Relaxed surfaces of SbHf4N4Br2 (R-3m)

Miller indices refer to the conventional cell with roughly a = 3.6 Å, c = 51.5 Å. A slab's termination, or an adsorbate's site, needn't be the most stable one. Unless it was free, the lattice is the bulk crystal's, which may come from another functional.

A (0001) slab (2 Br, 4 Hf, 4 N and 1 Sb atoms), relaxed in r2SCAN+rVV10:
11
Lattice="3.5866 0 0 -1.7933 3.1061 0 0 0 28.9054" pbc="T T F"
Br 0 0 7.495
Hf 0 2.071 9.474
N 1.793 1.035 9.904
N 0 2.071 11.655
Hf 1.793 1.035 12.072
Sb 0 0 14.453
Hf 0 2.071 16.833
N 1.793 1.035 17.251
N 0 2.071 19.002
Hf 1.793 1.035 19.431
Br 0 0 21.411
